Relaxed surfaces of ZrRhGe (Pnma)

Miller indices refer to the conventional cell with roughly a = 6.6 Å, b = 4.0 Å, c = 7.6 Å. A slab's termination, or an adsorbate's site, needn't be the most stable one. Unless it was free, the lattice is the bulk crystal's, which may come from another functional.

A (101) slab with Ge12Zr6 beyond the crystal's formula (30 Ge, 18 Rh and 24 Zr atoms), relaxed in r2SCAN:
72
Lattice="7.9951 0 0 0 10.0603 0 0 0 29.1802" pbc="T T F"
Ge 6.957 4.446 7.641
Ge 3.03 4.456 7.632
Ge 1 9.1 7.598
Ge 4.994 9.087 7.593
Ge 0.998 3.138 8.157
Rh 4.988 3.23 8.387
Zr 2.987 1.073 8.55
Zr 7.006 1.075 8.552
Zr 0.996 6.106 8.647
Zr 4.998 6.213 8.736
Ge 2.986 8.179 8.863
Ge 7.006 8.182 8.857
Ge 4.996 1.777 10.36
Zr 3.014 3.847 10.447
Ge 0.999 1.785 10.453
Zr 6.98 3.844 10.458
Zr 0.995 9.054 10.679
Zr 5 9.084 10.679
Rh 3.004 6.947 11.047
Rh 6.988 6.951 11.043
Ge 0.997 5.554 11.418
Ge 4.998 5.541 11.478
Rh 3.024 1.162 11.72
Rh 6.968 1.157 11.722
Rh 1.005 3.238 12.509
Rh 4.992 3.204 12.479
Ge 3.002 8.878 12.698
Ge 6.99 8.868 12.71
Rh 4.993 7.444 13.14
Rh 1.001 7.455 13.135
Zr 2.972 5.367 13.499
Zr 7.02 5.378 13.512
Zr 0.997 0.515 13.728
Zr 4.998 0.511 13.751
Ge 3.006 2.546 13.846
Ge 6.989 2.549 13.834
Ge 1.007 6.183 15.346
Ge 4.989 6.187 15.334
Zr 2.997 8.221 15.429
Zr 6.998 8.217 15.452
Zr 0.975 3.354 15.669
Zr 5.023 3.366 15.681
Rh 3.002 1.289 16.04
Rh 6.994 1.277 16.045
Ge 1.005 9.924 16.47
Ge 4.993 9.915 16.482
Rh 3.003 5.528 16.701
Rh 6.99 5.494 16.671
Rh 1.027 7.575 17.458
Rh 4.971 7.571 17.46
Ge 2.997 3.191 17.702
Ge 6.999 3.179 17.763
Rh 1.007 1.782 18.137
Rh 4.991 1.785 18.133
Zr 2.995 9.709 18.501
Zr 7 9.738 18.501
Zr 1.015 4.889 18.723
Zr 4.981 4.886 18.734
Ge 6.996 6.947 18.727
Ge 2.999 6.956 18.821
Ge 0.989 0.551 20.323
Ge 5.009 0.553 20.318
Zr 2.997 2.519 20.444
Zr 6.999 2.626 20.533
Zr 0.989 7.657 20.628
Zr 5.008 7.659 20.63
Rh 3.007 5.503 20.793
Ge 6.997 5.594 21.024
Ge 1.038 4.287 21.539
Ge 4.965 4.277 21.549
Ge 3.001 9.706 21.587
Ge 6.995 9.692 21.582

A (101) slab (12 Ge, 12 Rh and 12 Zr atoms), relaxed in r2SCAN:
36
Lattice="3.9975 0 0 0 10.0603 0 0 0 28.4407" pbc="T T F"
Ge 0.999 7.448 7.435
Zr 2.998 9.46 7.761
Zr 0.999 4.569 7.992
Ge 0.999 1.285 8.316
Rh 2.998 2.655 8.364
Rh 2.998 6.829 8.774
Rh 0.999 8.867 9.542
Ge 2.998 4.56 9.929
Rh 0.999 3.097 10.336
Zr 2.998 1.039 10.63
Zr 0.999 6.243 10.898
Ge 2.998 8.288 10.947
Ge 0.999 1.798 12.489
Zr 2.998 3.838 12.623
Zr 0.999 9.058 12.757
Rh 2.998 6.961 13.151
Ge 0.999 5.549 13.651
Rh 2.998 1.172 13.831
Rh 0.999 3.194 14.61
Ge 2.998 8.877 14.79
Rh 0.999 7.466 15.289
Zr 2.998 5.368 15.683
Zr 0.999 0.528 15.818
Ge 2.998 2.568 15.951
Ge 0.999 6.139 17.494
Zr 2.998 8.184 17.543
Zr 0.999 3.327 17.81
Rh 2.998 1.27 18.105
Ge 0.999 9.867 18.512
Rh 2.998 5.56 18.898
Rh 0.999 7.598 19.667
Rh 0.999 1.711 20.076
Ge 2.998 3.082 20.124
Zr 2.998 9.857 20.449
Zr 0.999 4.966 20.68
Ge 2.998 6.979 21.005

A (101) slab with Ge8Zr4 beyond the crystal's formula (16 Ge, 8 Rh and 12 Zr atoms), relaxed in r2SCAN:
36
Lattice="3.9975 0 0 0 10.0603 0 0 0 29.1802" pbc="T T F"
Ge 2.998 4.523 7.397
Ge 0.999 9.104 7.566
Ge 0.999 3.183 8.245
Zr 2.998 1.08 8.549
Zr 0.999 6.169 8.725
Ge 2.998 8.194 8.848
Zr 2.998 3.888 10.413
Ge 0.999 1.811 10.463
Zr 0.999 9.099 10.665
Rh 2.998 6.956 11.025
Ge 0.999 5.54 11.45
Rh 2.998 1.166 11.753
Rh 0.999 3.231 12.536
Ge 2.998 8.871 12.697
Rh 0.999 7.458 13.126
Zr 2.998 5.355 13.492
Zr 0.999 0.515 13.751
Ge 2.998 2.547 13.867
Ge 0.999 6.185 15.313
Zr 2.998 8.217 15.43
Zr 0.999 3.377 15.688
Rh 2.998 1.274 16.054
Ge 0.999 9.922 16.483
Rh 2.998 5.501 16.644
Rh 0.999 7.567 17.427
Ge 2.998 3.192 17.73
Rh 0.999 1.776 18.155
Zr 2.998 9.694 18.515
Ge 2.998 6.922 18.717
Zr 0.999 4.845 18.767
Ge 0.999 0.538 20.332
Zr 2.998 2.564 20.455
Zr 0.999 7.653 20.631
Ge 2.998 5.55 20.936
Ge 2.998 9.689 21.614
Ge 0.999 4.209 21.783

A (101) slab with Ge12Zr6 beyond the crystal's formula (30 Ge, 18 Rh and 24 Zr atoms), relaxed in r2SCAN:
72
Lattice="3.9975 0 0 0 20.1206 0 0 0 29.1802" pbc="T T F"
Ge 2.998 14.533 7.402
Ge 0.999 9.067 7.572
Ge 0.999 19.332 7.683
Ge 2.998 4.398 7.753
Ge 0.999 13.201 8.247
Rh 0.999 3.208 8.406
Zr 2.998 1.227 8.482
Zr 2.998 11.105 8.557
Zr 0.999 6.178 8.672
Zr 0.999 16.189 8.71
Ge 2.998 18.193 8.767
Ge 2.998 8.194 8.879
Ge 0.999 1.789 10.409
Zr 2.998 13.943 10.403
Zr 2.998 3.861 10.523
Ge 0.999 11.864 10.471
Zr 0.999 9.106 10.67
Zr 0.999 19.09 10.675
Rh 2.998 17.013 10.998
Rh 2.998 6.957 11.055
Ge 0.999 15.59 11.441
Ge 0.999 5.584 11.479
Rh 2.998 1.14 11.666
Rh 2.998 11.228 11.758
Rh 0.999 3.217 12.472
Rh 0.999 13.289 12.545
Ge 2.998 8.881 12.713
Ge 2.998 18.936 12.693
Rh 0.999 17.507 13.113
Rh 0.999 7.466 13.151
Zr 2.998 5.371 13.536
Zr 2.998 15.414 13.481
Zr 0.999 0.511 13.732
Ge 2.998 2.544 13.827
Zr 0.999 10.574 13.767
Ge 2.998 12.606 13.869
Ge 0.999 16.247 15.311
Ge 0.999 6.188 15.354
Zr 2.998 8.222 15.448
Zr 2.998 18.279 15.414
Zr 0.999 3.362 15.644
Zr 0.999 13.439 15.699
Rh 2.998 1.266 16.029
Rh 2.998 11.346 16.067
Ge 0.999 9.917 16.488
Ge 0.999 19.972 16.468
Rh 2.998 15.564 16.635
Rh 2.998 5.515 16.708
Rh 0.999 17.625 17.422
Rh 0.999 7.592 17.514
Ge 2.998 3.148 17.701
Ge 2.998 13.263 17.739
Rh 0.999 1.776 18.126
Rh 0.999 11.84 18.182
Zr 2.998 9.763 18.505
Zr 2.998 19.747 18.51
Zr 0.999 4.872 18.657
Ge 2.998 16.99 18.71
Ge 2.998 6.943 18.772
Zr 0.999 14.91 18.777
Ge 0.999 0.538 20.302
Ge 0.999 10.66 20.413
Zr 2.998 2.554 20.508
Zr 2.998 12.664 20.47
Zr 0.999 17.748 20.623
Zr 0.999 7.505 20.698
Rh 2.998 5.525 20.774
Ge 2.998 15.652 20.933
Ge 0.999 4.334 21.427
Ge 2.998 9.521 21.497
Ge 2.998 19.787 21.608
Ge 0.999 14.32 21.778

A (101) slab with Ge6 beyond the crystal's formula (14 Ge, 8 Rh and 8 Zr atoms), relaxed in r2SCAN:
30
Lattice="3.9975 0 0 0 10.0603 0 0 0 27.1003" pbc="T T F"
Ge 2.998 7.951 7.646
Ge 2.998 0.674 7.878
Ge 0.999 6.286 8.179
Ge 0.999 1.814 9.145
Zr 2.998 3.833 9.426
Zr 0.999 9.018 9.616
Rh 2.998 6.842 10.055
Rh 2.998 1.176 10.609
Ge 0.999 5.508 10.66
Rh 0.999 3.172 11.356
Ge 2.998 8.891 11.63
Rh 0.999 7.474 12.115
Zr 2.998 5.335 12.614
Zr 0.999 0.491 12.713
Ge 2.998 2.525 12.755
Ge 0.999 6.208 14.346
Zr 2.998 8.241 14.388
Zr 0.999 3.397 14.486
Rh 2.998 1.258 14.985
Ge 0.999 9.901 15.47
Rh 2.998 5.56 15.745
Ge 2.998 3.225 16.44
Rh 0.999 7.557 16.491
Rh 0.999 1.891 17.045
Zr 2.998 9.775 17.484
Zr 0.999 4.899 17.675
Ge 2.998 6.919 17.956
Ge 2.998 2.447 18.921
Ge 0.999 8.058 19.222
Ge 0.999 0.782 19.455

A (101) slab with Ge2Zr2 beyond the crystal's formula (24 Ge, 22 Rh and 24 Zr atoms), relaxed in r2SCAN:
70
Lattice="7.9951 0 0 0 10.0603 0 0 0 28.4407" pbc="T T F"
Ge 1.003 7.515 7.397
Ge 4.994 7.523 7.393
Zr 2.996 9.48 7.787
Zr 6.999 9.478 7.822
Zr 0.839 4.704 8.042
Zr 5.158 4.713 8.042
Rh 6.996 2.665 8.359
Ge 1.08 1.31 8.475
Ge 4.918 1.308 8.48
Rh 3.001 6.811 8.725
Rh 6.993 6.759 8.719
Rh 0.988 8.826 9.556
Rh 5.008 8.827 9.554
Ge 2.998 4.455 9.783
Ge 6.996 4.571 10.058
Rh 0.986 3.098 10.307
Rh 5.011 3.103 10.303
Zr 2.994 1.098 10.581
Zr 6.999 0.995 10.656
Zr 1.065 6.23 10.919
Zr 4.932 6.226 10.931
Ge 3.002 8.328 10.945
Ge 6.992 8.246 10.968
Ge 0.998 1.793 12.488
Ge 4.998 1.806 12.475
Zr 2.998 3.858 12.552
Zr 6.996 3.826 12.686
Zr 0.989 9.058 12.75
Zr 5.008 9.076 12.761
Rh 3.002 6.96 13.143
Rh 6.992 6.941 13.161
Ge 4.987 5.532 13.667
Ge 1.009 5.552 13.657
Rh 3.007 1.187 13.821
Rh 6.985 1.168 13.844
Rh 1.01 3.198 14.597
Rh 4.988 3.18 14.62
Ge 3.009 8.894 14.774
Ge 6.986 8.874 14.784
Rh 1.003 7.485 15.279
Rh 4.993 7.466 15.298
Zr 2.987 5.35 15.68
Zr 7.006 5.368 15.691
Zr 0.999 0.54 15.755
Zr 4.997 0.508 15.889
Ge 2.997 2.56 15.966
Ge 6.997 2.573 15.953
Ge 4.993 6.099 17.496
Ge 1.003 6.18 17.473
Zr 3.063 8.2 17.509
Zr 6.93 8.196 17.522
Zr 0.996 3.371 17.785
Zr 5.001 3.268 17.86
Rh 2.984 1.264 18.138
Rh 7.009 1.268 18.133
Ge 0.999 9.856 18.383
Ge 4.997 9.972 18.658
Rh 2.987 5.6 18.887
Rh 7.007 5.6 18.885
Rh 4.995 7.616 19.716
Rh 1.002 7.668 19.722
Ge 3.077 3.058 19.961
Ge 6.915 3.056 19.966
Rh 0.999 1.701 20.082
Zr 2.837 9.713 20.399
Zr 7.156 9.722 20.398
Zr 0.996 4.948 20.619
Zr 4.999 4.947 20.653
Ge 3.001 6.904 21.048
Ge 6.992 6.912 21.044

A (101) slab with Ge8Zr6 beyond the crystal's formula (26 Ge, 18 Rh and 24 Zr atoms), relaxed in r2SCAN:
68
Lattice="7.9951 0 0 0 10.0603 0 0 0 28.7669" pbc="T T F"
Ge 3.047 0.013 7.454
Ge 6.945 0.007 7.462
Ge 1 8.755 7.97
Rh 4.993 8.802 8.193
Zr 0.998 1.732 8.5
Zr 3.002 6.805 8.469
Zr 6.991 6.808 8.468
Zr 5 1.852 8.589
Ge 2.999 3.855 8.56
Ge 6.995 3.858 8.554
Ge 4.996 7.441 10.229
Ge 1 7.416 10.286
Zr 2.993 9.549 10.27
Zr 7.002 9.545 10.279
Zr 0.996 4.621 10.354
Zr 4.999 4.669 10.371
Rh 3.007 2.576 10.812
Rh 6.984 2.578 10.807
Ge 0.998 1.187 11.244
Ge 4.996 1.164 11.301
Rh 3.016 6.867 11.568
Rh 6.977 6.862 11.564
Rh 1.004 8.915 12.323
Rh 4.994 8.895 12.319
Ge 3.004 4.506 12.43
Ge 6.988 4.496 12.439
Rh 1.002 3.141 12.927
Rh 4.992 3.124 12.922
Zr 2.975 0.977 13.305
Zr 7.017 0.991 13.31
Zr 0.997 6.214 13.518
Zr 4.998 6.222 13.544
Ge 3.001 8.244 13.683
Ge 6.993 8.245 13.665
Ge 1.002 1.816 15.101
Ge 4.994 1.817 15.083
Zr 2.997 3.839 15.223
Zr 6.998 3.846 15.248
Zr 0.978 9.069 15.457
Zr 5.02 9.083 15.462
Rh 3.003 6.936 15.845
Rh 6.993 6.919 15.84
Ge 1.007 5.564 16.328
Ge 4.991 5.554 16.337
Rh 6.991 1.146 16.444
Rh 3.001 1.165 16.448
Rh 1.018 3.198 17.203
Rh 4.979 3.194 17.199
Ge 2.999 8.897 17.466
Ge 6.998 8.873 17.523
Rh 1.011 7.482 17.96
Rh 4.988 7.484 17.955
Zr 2.996 5.391 18.396
Zr 6.999 5.44 18.413
Zr 0.993 0.515 18.488
Zr 5.002 0.512 18.497
Ge 2.999 2.62 18.538
Ge 6.995 2.645 18.481
Ge 1 6.202 20.213
Ge 4.996 6.205 20.207
Zr 2.995 8.209 20.178
Zr 1.004 3.252 20.299
Zr 4.993 3.255 20.298
Zr 6.997 8.328 20.266
Rh 3.002 1.259 20.574
Ge 6.995 1.305 20.797
Ge 4.948 10.047 21.313
Ge 1.05 10.053 21.305

A (101) slab with Ge4Zr4 beyond the crystal's formula (12 Ge, 8 Rh and 12 Zr atoms), relaxed in r2SCAN:
32
Lattice="3.9975 0 0 0 10.0603 0 0 0 27.846" pbc="T T F"
Ge 0.999 8.909 7.69
Ge 2.998 3.89 8.046
Zr 2.998 6.841 8.032
Zr 0.999 1.914 8.249
Zr 2.998 9.567 9.718
Ge 0.999 7.475 9.815
Zr 0.999 4.693 9.911
Rh 2.998 2.551 10.267
Ge 0.999 1.131 10.86
Rh 2.998 6.873 11.095
Rh 0.999 8.889 11.886
Ge 2.998 4.499 11.977
Rh 0.999 3.121 12.442
Zr 2.998 0.978 12.839
Zr 0.999 6.192 13.083
Ge 2.998 8.233 13.223
Ge 0.999 1.828 14.623
Zr 2.998 3.868 14.763
Zr 0.999 9.082 15.007
Rh 2.998 6.939 15.404
Ge 0.999 5.561 15.869
Rh 2.998 1.171 15.96
Rh 0.999 3.188 16.751
Ge 2.998 8.929 16.986
Rh 0.999 7.51 17.579
Zr 2.998 5.367 17.935
Ge 2.998 2.586 18.031
Zr 0.999 0.493 18.128
Zr 2.998 8.146 19.597
Zr 0.999 3.219 19.814
Ge 0.999 6.171 19.8
Ge 2.998 1.151 20.156

A (101) slab with Ge2Zr4 beyond the crystal's formula (24 Ge, 22 Rh and 26 Zr atoms), relaxed in r2SCAN:
72
Lattice="3.9975 0 0 0 20.1206 0 0 0 28.4407" pbc="T T F"
Ge 0.999 17.805 7.305
Ge 0.999 7.371 7.431
Zr 2.998 19.665 7.727
Zr 2.998 9.348 7.84
Zr 2.998 12.724 7.766
Zr 0.999 4.554 8.015
Zr 0.999 15.107 7.998
Ge 0.999 1.344 8.367
Rh 2.998 2.681 8.395
Ge 0.999 11.147 8.655
Rh 2.998 16.99 8.656
Rh 2.998 6.8 8.802
Rh 0.999 18.992 9.537
Rh 0.999 8.76 9.587
Ge 2.998 14.575 9.828
Ge 2.998 4.564 9.966
Rh 0.999 13.171 10.194
Rh 0.999 3.115 10.367
Zr 2.998 1.046 10.66
Zr 2.998 11.006 10.682
Zr 0.999 16.312 10.887
Ge 2.998 18.354 10.916
Zr 0.999 6.208 10.966
Ge 2.998 8.237 11.024
Ge 0.999 11.892 12.441
Ge 0.999 1.808 12.498
Zr 2.998 13.904 12.569
Zr 2.998 3.844 12.655
Zr 0.999 19.13 12.717
Zr 0.999 9.087 12.785
Rh 2.998 17.006 13.106
Rh 2.998 6.94 13.211
Ge 0.999 15.595 13.625
Ge 0.999 5.55 13.706
Rh 2.998 1.174 13.819
Rh 2.998 11.236 13.839
Rh 0.999 3.192 14.622
Rh 0.999 13.251 14.602
Ge 2.998 18.937 14.734
Ge 2.998 8.892 14.815
Rh 0.999 17.547 15.23
Rh 0.999 7.481 15.334
Zr 2.998 5.357 15.724
Zr 2.998 15.4 15.656
Zr 0.999 0.522 15.786
Ge 2.998 2.558 15.943
Zr 0.999 10.583 15.872
Ge 2.998 12.595 16
Ge 0.999 16.25 17.416
Ge 0.999 6.133 17.525
Zr 2.998 18.279 17.475
Zr 2.998 8.174 17.554
Zr 0.999 3.32 17.781
Zr 0.999 13.481 17.759
Rh 2.998 1.251 18.074
Rh 2.998 11.316 18.247
Ge 0.999 19.923 18.475
Ge 0.999 9.912 18.613
Rh 2.998 5.495 18.904
Rh 2.998 15.727 18.853
Rh 0.999 17.687 19.639
Rh 0.999 7.497 19.785
Ge 2.998 13.34 19.786
Rh 0.999 1.685 20.046
Ge 2.998 3.022 20.074
Zr 2.998 9.38 20.443
Zr 2.998 19.933 20.426
Zr 0.999 15.139 20.601
Zr 0.999 4.822 20.714
Zr 0.999 11.763 20.675
Ge 2.998 17.116 21.01
Ge 2.998 6.682 21.136

A (101) slab with Ge2Rh4 beyond the crystal's formula (24 Ge, 26 Rh and 22 Zr atoms), relaxed in r2SCAN:
72
Lattice="3.9975 0 0 0 20.1206 0 0 0 28.4407" pbc="T T F"
Ge 0.999 7.458 7.371
Zr 2.998 9.479 7.726
Zr 0.999 4.521 7.924
Ge 0.999 18.013 7.865
Zr 0.999 14.878 8.021
Ge 0.999 1.184 8.058
Rh 2.998 19.731 8.153
Rh 2.998 2.558 8.271
Ge 0.999 11.408 8.324
Rh 2.998 12.827 8.316
Rh 2.998 6.803 8.683
Rh 2.998 16.923 8.764
Rh 0.999 8.888 9.477
Ge 2.998 4.512 9.831
Ge 2.998 14.665 9.949
Rh 0.999 19.17 10.044
Rh 0.999 3.039 10.308
Rh 0.999 13.195 10.307
Zr 2.998 1.002 10.513
Zr 2.998 11.142 10.589
Zr 0.999 6.232 10.795
Ge 2.998 8.299 10.872
Zr 0.999 16.281 11.01
Ge 2.998 18.237 11.043
Ge 0.999 1.801 12.501
Zr 2.998 3.822 12.525
Ge 0.999 11.889 12.468
Zr 0.999 9.073 12.682
Zr 2.998 13.94 12.653
Zr 0.999 19.121 12.923
Rh 2.998 6.957 13.055
Rh 2.998 17.056 13.248
Ge 0.999 5.526 13.512
Ge 0.999 15.607 13.73
Rh 2.998 1.161 13.824
Rh 2.998 11.252 13.805
Rh 0.999 3.205 14.617
Rh 0.999 13.235 14.635
Ge 2.998 8.88 14.711
Ge 2.998 18.961 14.929
Rh 0.999 7.431 15.193
Rh 0.999 17.53 15.386
Zr 2.998 5.366 15.518
Zr 0.999 10.547 15.788
Zr 2.998 15.413 15.759
Zr 0.999 0.544 15.916
Ge 2.998 2.565 15.94
Ge 2.998 12.598 15.973
Ge 0.999 6.25 17.398
Zr 2.998 8.206 17.43
Ge 0.999 16.187 17.569
Zr 2.998 18.254 17.645
Zr 0.999 3.365 17.927
Zr 0.999 13.345 17.852
Rh 2.998 1.327 18.133
Rh 2.998 11.292 18.134
Rh 2.998 5.317 18.397
Ge 0.999 9.822 18.492
Ge 0.999 19.974 18.61
Rh 2.998 15.599 18.964
Rh 0.999 7.563 19.677
Rh 0.999 17.684 19.758
Rh 0.999 11.66 20.124
Ge 2.998 13.078 20.117
Rh 0.999 1.809 20.17
Rh 0.999 4.756 20.288
Ge 2.998 3.182 20.382
Zr 2.998 9.609 20.419
Zr 2.998 19.965 20.517
Ge 2.998 6.474 20.576
Zr 0.999 15.008 20.715
Ge 2.998 17.029 21.07
